Relaxed structures: amorphous Si45Al35B20 oxynitride with 30% N

A learned potential made each cell by melting and quenching, and DFT then relaxed it at 0 K.

A cell of the glass, with its volume free (Al14B8N18O42Si18), relaxed in r2SCAN+rVV10:
100
Lattice="10.6034 0 0 0 10.6034 0 0 0 10.6034" pbc="T T T"
O 6.626 2.309 0.113
Al 10.539 1.288 0.267
B 8.683 9.617 0.319
Si 6.495 3.882 0.382
N 8.649 8.177 0.402
O 3.14 2.419 0.544
Si 2.094 6.299 0.674
O 4.968 4.295 0.76
O 7.66 10.342 0.826
N 2.276 4.604 0.875
Si 2.926 0.733 0.968
N 6.216 6.859 0.997
Al 7.587 1.389 1.234
N 0.701 7.066 1.176
O 1.267 0.705 1.325
O 9.296 1.963 1.286
Si 3.645 3.761 1.526
O 3.277 7.092 1.51
Si 7.78 7.481 1.632
O 7.448 4.007 1.701
B 3.135 8.305 2.186
O 3.56 0.69 2.439
O 8.619 6.277 2.377
Si 5.554 7.551 2.42
O 4.437 8.776 2.486
Si 0.634 7.893 2.662
O 10.154 9.108 2.72
N 2.052 8.967 2.763
Al 0.732 10.425 2.831
Si 8.137 4.826 2.891
O 6.981 8.234 2.855
Al 9.443 2.21 3.024
O 7.628 1.596 3.117
N 4.055 3.574 3.13
O 9.549 4.026 3.264
O 5.099 6.47 3.589
Al 4.032 10.184 3.698
N 0.006 1.147 3.837
Al 5.367 4.676 3.814
O 5.683 10.5 4.031
O 7.065 4.744 4.075
N 0.559 6.89 4.055
O 1.677 4.265 4.212
Al 0.175 5.063 4.24
Si 6.822 0.906 4.412
Si 3.104 3.679 4.601
O 3.811 8.222 5.061
O 4.221 4.868 5.238
B 0.528 7.665 5.242
O 8.012 0.177 5.298
O 3.119 0.002 5.378
O 6.164 2.061 5.359
Al 4.499 6.642 5.389
Al 10.176 1.1 5.551
O 9.842 4.97 5.695
N 3.07 2.533 5.813
N 1.315 8.599 5.973
O 9.925 7.506 6.139
Si 2.922 9.073 6.104
B 2.657 1.201 6.205
O 9.509 2.434 6.389
O 1.175 1.004 6.467
O 5.658 7.12 6.636
Si 6.464 2.395 6.941
O 7.516 3.612 6.888
Si 9.856 6.004 6.883
Si 8.074 10.454 6.936
N 9.814 10.447 7.042
B 8.811 3.247 7.184
O 3.353 6.306 7.334
Al 0.017 8.734 7.267
O 7.587 9.01 7.4
B 0.517 0.352 7.506
O 7.195 1.052 7.592
Al 3.554 2.876 7.568
O 0.718 5.891 7.642
Al 7.112 7.365 7.61
O 3.176 1.083 7.698
N 3.536 9.076 7.716
O 5.239 2.906 7.803
N 8.495 6.224 7.852
Al 4.472 7.522 8.005
Si 2.199 5.628 8.281
O 9.216 3.709 8.435
N 1.14 10.326 8.601
N 2.582 4.006 8.68
Si 2.944 10.344 8.732
O 10.558 8.281 9.024
Si 8.548 5.066 9.111
O 5.894 7.196 9.114
B 0.126 9.639 9.452
O 2.303 6.538 9.658
N 6.983 5.107 9.889
O 0.749 2.532 10.017
O 9.687 5.531 10.148
Si 2.023 3.448 10.188
B 6.307 6.392 10.226
N 9.85 10.291 10.296
N 3.386 10.43 10.298
Al 10.059 7.185 10.457

A cell of the glass, with its volume free (Al14B8N18O42Si18), relaxed in r2SCAN+rVV10:
100
Lattice="10.4106 0 0 0 10.4106 0 0 0 10.4106" pbc="T T T"
Si 0.06 6.063 0.104
N 6.226 4.639 0.153
O 4.037 7.119 0.418
N 3.919 3.525 0.519
Si 7.316 0.872 0.644
Al 5.738 6.407 0.57
O 1.058 10.344 0.574
O 1.602 5.242 0.66
O 6.872 9.649 0.711
O 9.013 1.079 0.753
O 6.197 2.065 0.759
Al 2.365 6.965 0.787
O 7.427 7.038 0.895
O 8.706 3.677 1.005
Al 9.994 2.534 1.152
Si 5.418 3.378 1.251
N 9.952 6.494 1.648
B 1.101 10.303 1.939
Si 8.406 6.781 2.206
O 1.971 7.732 2.209
O 5.356 6.155 2.434
O 5.145 8.762 2.423
O 7.243 0.705 2.533
O 0.624 2.592 2.485
Al 6.723 9.456 2.468
O 0.034 9.689 2.539
N 2.105 0.689 2.695
O 8.187 8.375 2.782
B 1.796 2.09 2.967
N 5.502 3.565 2.984
O 7.718 5.574 3.073
Al 0.812 6.781 3.087
O 4.396 1.173 3.26
Si 5 7.494 3.358
B 3.27 0.344 3.458
Si 6.216 5.027 3.474
Si 9.513 9.062 3.692
N 2.668 2.95 3.844
O 1.654 5.488 3.823
Si 4.362 2.611 4.008
O 3.677 7.217 4.204
Al 7.543 1.041 4.252
N 10.15 7.63 4.298
O 6.27 7.679 4.408
N 3.409 9.9 4.59
O 8.147 2.621 4.655
Si 1.808 4.187 4.722
N 8.845 10.225 4.652
O 6.145 0.185 4.959
O 0.308 3.671 5.001
N 5.788 5.43 5.05
Si 3.241 8.359 5.264
B 6.233 6.738 5.424
Si 9.379 3.024 5.633
N 4.907 2.759 5.692
Si 4.793 10.165 5.676
Al 0.249 7.739 5.995
O 2.047 7.76 6.138
Si 9.375 0.076 6.233
N 2.724 4.515 6.216
Al 4.637 4.524 6.158
O 9.952 1.619 6.287
O 4.529 8.636 6.269
O 8.886 4.187 6.666
O 6.456 7.117 6.716
O 10.365 9.305 6.665
B 4.892 1.989 6.891
N 4.373 0.673 7.049
O 8.03 0.095 7.16
O 0.385 6.541 7.338
B 2.268 4.237 7.523
Al 9.928 5.032 7.727
O 0.887 3.653 7.78
O 5.248 5.156 7.777
Si 5.405 6.804 7.914
Al 1.922 7.609 8.013
O 5.502 2.577 8.177
O 3.785 7.251 8.237
O 2.25 9.34 8.224
Si 3.293 0.16 8.352
O 2.453 1.563 8.514
B 8 10.356 8.52
Si 1.012 2.237 8.718
O 10.23 1.238 8.825
B 6.816 2.172 8.753
N 2.936 4.346 8.776
O 7.654 3.242 8.92
N 7.187 0.887 9.24
Al 4.759 4.034 9.172
N 8.781 9.302 9.231
N 6.039 7.502 9.319
N 9.314 5.331 9.477
Al 4.409 8.379 9.6
O 4.22 10.075 9.6
O 1.189 7.172 9.775
Al 7.501 8.368 10.023
Al 10.007 10.377 10.023
Si 7.994 4.298 10.116
O 1.06 2.925 10.282
Si 2.423 3.958 10.363

A cell of the glass, with its volume free (Al14B8N18O42Si18), relaxed in r2SCAN+rVV10:
100
Lattice="10.3707 0 0 0 10.3707 0 0 0 10.3707" pbc="T T T"
O 0.078 0.375 0.27
O 7.33 8.98 0.341
N 1.195 5.425 0.43
N 5.313 7.242 0.393
Si 0.863 7.108 0.62
N 4.632 10.007 0.569
Si 4.084 1.261 0.745
Si 6.977 7.387 0.674
Al 0.977 1.776 0.755
N 7.064 3.436 0.898
O 3.227 4.192 0.877
Al 3.947 8.336 0.872
N 2.236 7.942 1.123
Al 8.458 2.225 1.152
O 2.585 1.568 1.417
B 2.049 4.726 1.389
B 5.994 2.872 1.487
O 10.092 2.566 1.762
O 7.899 0.871 1.996
N 4.923 2.234 1.952
O 7.673 6.947 2.031
N 0.014 7.299 2.125
Al 3.295 2.991 2.69
N 1.747 4.291 2.739
Si 1.493 8.084 2.746
Si 9.037 6.482 2.788
B 7.796 10.368 3.005
Al 0.055 3.655 3.121
N 9.021 4.807 3.134
O 1.714 9.641 3.062
O 4.12 4.429 3.539
O 6.579 9.966 3.454
O 2.25 7.04 3.718
O 8.888 9.83 3.662
O 4.361 10.166 3.943
O 2.64 1.892 4.045
Al 2.614 5.396 4.123
Al 2.705 0.041 4.235
B 5.602 0.19 4.203
O 7.557 2.795 4.303
Si 7.861 4.415 4.326
O 8.726 7.073 4.286
N 6.59 5.512 4.482
O 0.048 2.788 4.693
Si 5.09 4.894 4.785
O 0.252 8.462 4.779
Si 9.002 8.646 4.77
N 5.969 1.176 5.247
B 7.304 1.861 5.321
Al 1.903 2.608 5.486
N 4.036 6.047 5.487
O 2.137 4.364 5.614
O 5.03 3.628 5.809
O 8.441 4.758 5.863
Al 7.617 6.668 5.887
N 2.37 9.632 5.923
O 7.928 8.479 5.956
Si 1.241 8.358 6.064
Si 4.93 2.093 6.234
Si 9.882 2.229 6.175
N 8.252 1.729 6.424
O 4.928 8.667 6.397
O 0.896 1.438 6.502
O 3.283 1.828 6.541
O 1.629 6.871 6.529
Si 4.778 7.07 6.55
Al 2.704 5.578 6.892
O 6.234 6.529 7.116
O 0.088 8.715 7.149
O 10.135 3.499 7.199
Si 2.691 0.235 7.259
Si 8.979 4.606 7.423
O 8.825 6.345 7.426
B 5.044 9.329 7.587
O 5.707 2.196 7.699
N 4.331 0.135 7.902
O 3.928 6.758 7.956
Al 7.514 1.921 8.206
O 7.789 3.833 8.358
O 2.453 4.585 8.474
O 5.795 8.717 8.619
Si 0.309 9.226 8.629
O 1.74 10.084 8.566
B 4.995 1.286 8.665
O 9.314 10.154 8.712
O 9.978 5.1 8.911
Si 9.182 6.648 9.019
Al 5.459 6.663 8.961
O 6.386 0.744 9.251
O 5.319 4.848 9.299
Si 1.062 4.434 9.431
N 4.193 2.07 9.615
Al 3.861 3.875 9.6
N 0.017 7.734 9.576
B 9.471 0.629 9.747
O 8.669 1.765 9.75
O 1.033 2.892 9.784
Al 6.991 4.566 9.81
N 7.675 6.35 9.803
Si 6.04 9.681 10.01

A cell of the glass, with its volume free (Al14B8N18O42Si18), relaxed in r2SCAN+rVV10:
100
Lattice="10.6665 0 0 0 10.6665 0 0 0 10.6665" pbc="T T T"
O 4.835 1.912 0.237
O 4.935 9.895 0.203
O 5.876 4.226 0.285
O 0.587 5.103 0.364
N 8.626 7.729 0.39
N 7.618 2.067 0.502
O 1.991 0.788 0.644
Si 6.098 2.767 0.946
O 9.301 10.528 0.882
O 2.273 3.292 1.046
O 8.513 4.763 1.313
Si 8.032 6.301 1.274
Si 8.657 9.124 1.359
Si 8.841 1.297 1.481
Si 1.646 4.795 1.511
O 10.241 2.134 1.616
Al 2.89 7.873 1.637
Al 1.291 1.853 1.768
O 7.178 9.507 1.833
Al 5.479 9.633 1.814
O 4.662 8.041 2.102
N 2.553 6.073 2.217
O 6.865 6.592 2.412
O 9.796 8.768 2.547
O 2.212 9.3 2.468
N 5.891 2.655 2.618
O 4.447 0.115 2.726
Al 9.539 4.576 2.739
O 9.545 6.394 2.666
O 0.736 4.157 2.85
O 8.185 1.217 2.959
B 10.177 7.51 3.11
N 2.452 1.547 3.247
Si 5.666 7.301 3.219
Al 4.408 1.848 3.321
Si 2.875 10.472 3.306
Si 7.36 2.501 3.539
Si 3.182 5.672 3.771
N 8.437 3.786 3.928
Al 1.766 3.154 4.036
O 3.288 4.029 3.971
O 4.67 6.287 4.009
O 6.121 8.61 4.063
N 0.387 7.714 4.173
Al 10.313 9.421 4.354
O 8.665 9.516 4.704
O 3.157 9.925 4.808
O 0.572 0.108 4.897
O 4.811 1.256 5.091
N 6.912 2.515 5.182
B 7.822 3.779 5.248
N 2.084 6.069 5.154
B 0.676 6.757 5.205
Si 7.305 8.89 5.234
O 0.717 2.786 5.298
B 5.75 2.071 5.777
O 7.461 7.398 5.778
Si 0.931 1.313 5.941
Si 3.706 0.119 6.055
B 2.558 5.368 6.218
N 10.408 6.478 6.212
N 7.78 4.654 6.332
O 6.779 9.936 6.32
N 2.585 1.325 6.522
Al 8.541 6.314 6.512
N 5.333 2.529 7.122
N 3.157 4.61 7.114
O 10.586 1.263 7.19
O 4.343 9.831 7.156
Al 3.446 2.746 7.304
Al 6.572 4.069 7.485
Al 6.023 9.62 7.819
Si 10.594 6.409 7.904
B 6.133 1.775 8.134
O 0.528 4.962 8.28
N 8.961 6.731 8.342
O 1.086 7.466 8.438
O 7.168 2.65 8.497
B 3.182 4.724 8.621
O 5.896 5.067 8.692
N 6.021 0.558 8.784
Si 0.07 1.067 8.771
O 6.804 8.403 8.835
O 3.316 3.332 9.018
O 0.77 10.364 9.137
O 9.209 1.141 9.285
O 3.334 0.657 9.372
O 0.891 2.391 9.475
N 3.124 5.784 9.487
Si 2.27 7.152 9.482
Si 7.913 7.414 9.464
O 9.106 3.775 9.571
Si 8.327 2.418 9.665
Al 0.115 4.078 9.665
Si 4.866 0.525 9.98
B 6.211 5.128 9.99
Al 2.641 2.19 10.228
Al 2.118 10.103 10.168
O 7.019 6.19 10.407
N 2.475 8.354 10.587

A cell of the glass, with its volume free (Al14B8N18O42Si18), relaxed in r2SCAN+rVV10:
100
Lattice="10.7035 0 0 0 10.7035 0 0 0 10.7035" pbc="T T T"
O 3.739 4.867 0.011
O 2.667 2.72 0.148
O 6.651 9.662 0.222
N 10.183 5.16 0.309
Si 2.753 6.07 0.328
O 3.391 7.546 0.399
N 3.506 10.309 0.496
N 9.316 10.527 0.464
Al 2.223 1.092 0.633
O 7.132 1.376 0.567
Al 8.517 5.954 0.575
O 9.877 2.46 0.811
O 8.293 7.54 1.028
Si 6.751 0.02 1.408
O 5.964 3.501 1.426
Si 9.852 3.923 1.401
O 8.284 4.507 1.74
O 1.95 5.821 1.706
Si 3.964 0.035 2.043
Si 9.545 10.423 2.157
O 10.437 9.087 2.324
N 2.807 1.127 2.494
Si 6.938 3.911 2.626
O 7.901 10.211 2.58
N 5.511 10.572 2.583
O 4.2 6.364 2.778
O 10.485 3.955 2.938
Si 2.627 6.466 3.038
O 10.106 0.898 3.052
O 2.066 7.977 3.23
O 6.521 5.257 3.363
O 10.535 6.716 3.521
Si 0.437 8.192 3.458
O 6.189 7.848 3.559
O 7.368 2.763 3.704
Al 6.554 9.493 3.738
Si 5.509 6.444 3.779
Al 10.49 2.339 3.88
Si 2.785 1.921 4.051
O 3.89 3.112 4.236
Al 0.327 5.204 4.201
O 2.173 5.428 4.276
O 1.377 2.675 4.392
O 0.255 9.117 4.765
B 8.041 2.297 4.873
O 9.321 2.696 5.096
Al 3.633 4.567 5.076
O 2.929 0.796 5.175
N 4.81 5.96 5.231
O 6.851 9.697 5.38
O 7.497 1.411 5.752
O 10.547 5.265 5.857
Si 0.878 9.415 6.206
O 2.392 8.9 6.316
Si 7.469 10.644 6.527
Al 2.433 0.828 6.843
Si 4.771 6.073 6.889
N 8.659 7.243 6.915
N 0.661 0.206 6.964
O 4.009 4.49 7.043
Si 9.578 5.8 7.007
B 9.328 8.514 7.006
N 9.006 9.918 6.992
O 5.032 1.931 7.089
O 0.099 8.317 7.194
O 3.838 7.29 7.38
B 5.074 0.562 7.5
B 10.014 0.248 7.566
Si 3.445 8.875 7.611
N 3.851 10.54 7.562
N 8.639 4.533 7.664
N 6.374 0.016 7.84
N 2.554 2.461 7.799
O 6.052 6.078 7.785
Si 4.202 3.007 7.945
Al 9.328 2.909 8.17
B 1.485 3.027 8.332
Al 7.458 6.888 8.272
O 10.531 6.215 8.419
N 9.49 1.174 8.529
N 0.407 3.645 8.791
Al 0.716 7.828 8.866
B 8.025 4.473 8.978
O 2.354 8.71 8.976
O 7.6 8.383 9.123
O 4.727 8.776 9.209
Al 6.301 9.54 9.204
N 4.767 3.047 9.548
N 7.939 3.194 9.602
Si 0.325 5.14 9.587
O 7.761 5.701 9.653
O 1.679 6.121 9.777
N 10.425 8.771 9.973
Al 8.894 1.511 10.333
Si 3.49 8.918 10.259
B 3.695 3.503 10.445
Al 6.357 2.876 10.523
B 10.622 10.068 10.502
O 0.957 0.241 10.569
Al 8.645 8.763 10.575

A cell of the glass, with its volume free (Al14B8N18O42Si18), relaxed in r2SCAN+rVV10:
100
Lattice="10.5888 0 0 0 10.5888 0 0 0 10.5888" pbc="T T T"
O 0.021 3.995 0.198
O 9.628 6.741 0.227
Al 4.981 0.284 0.383
O 3.169 0.574 0.363
O 6.584 1.446 0.459
Si 10.534 2.42 0.486
N 0.736 9.969 0.756
N 8.544 10.139 0.751
Al 9.721 5.194 0.99
O 5.585 7.194 1.148
O 9.047 2.235 1.189
O 2.349 6.698 1.249
Si 7.949 1.055 1.291
Si 1.933 0.49 1.402
O 1.132 1.912 1.479
Si 9.957 9.684 1.727
O 4.941 10.392 2.096
O 9.589 8.239 2.391
N 9.013 5.143 2.623
O 6.07 5.208 2.597
Si 5.387 6.698 2.623
N 2.615 0.002 2.895
O 7.644 0.803 2.858
Si 2.25 6.878 2.898
B 4.058 10.331 3.104
O 10.499 10.463 3.107
Si 7.494 4.671 3.153
O 7.446 3.094 3.278
O 1.276 5.638 3.35
N 3.892 7.063 3.424
B 6.979 1.835 3.462
B 10.341 7.892 3.488
N 1.221 8.203 3.505
O 6.339 7.585 3.753
Si 1.347 9.89 3.758
Al 10.247 5.482 3.979
O 5.821 1.621 4.063
N 4.454 9.977 4.539
N 9.655 7.199 4.563
Al 4.79 8.172 4.645
O 7.446 5.296 4.739
Al 7.768 7.106 4.727
O 10.054 1.815 4.978
Si 5.173 0.783 5.269
O 1.191 10.422 5.331
N 9.947 4.488 5.519
O 1.756 2.939 5.65
Si 10.213 0.37 5.72
N 9.095 9.766 5.668
O 4.25 2.036 5.786
Si 0.16 2.993 5.841
O 7.456 2.536 5.959
Al 8.052 4.157 5.972
O 5.184 7.431 6.246
Al 9.905 8.179 6.154
N 7.593 7.76 6.459
N 6.296 0.42 6.591
Si 2.974 2.472 6.635
Al 7.632 9.637 6.687
B 7.216 1.645 6.946
B 10.24 4.725 7.021
B 6.375 7.258 7.025
N 0.897 8.413 7.016
O 10.324 0.829 7.282
O 2.716 6.477 7.273
Al 2.147 9.818 7.255
O 2.587 1.057 7.357
N 10.277 3.357 7.517
O 7.743 4.956 7.451
O 10.588 5.938 7.479
O 3.928 9.215 7.631
O 3.226 3.669 7.711
Si 1.272 6.977 7.793
Al 4.109 7.34 7.812
N 7.854 1.818 8.263
Si 9.599 1.951 8.274
N 5.949 6.725 8.348
Al 5.386 10.228 8.32
O 7.349 9.753 8.49
Si 6.802 5.215 8.728
O 1.781 10.218 8.984
B 2.788 3.78 9.054
Al 2.993 1.132 9.199
N 4.859 1.165 9.153
O 5.99 3.93 9.214
O 9.782 9.315 9.179
Al 6.327 2.23 9.374
O 1.325 7.04 9.426
O 2.305 2.672 9.628
N 10.364 1.404 9.702
O 3.864 7.318 9.673
Si 0.351 10.346 9.722
O 2.878 4.943 9.78
Si 8.281 9.379 9.8
O 7.789 5.535 10.039
O 5.451 9.424 10.014
Al 5.595 7.692 10.12
O 7.651 7.882 10.116
Si 2.589 6.46 10.255
B 8.406 6.737 10.312
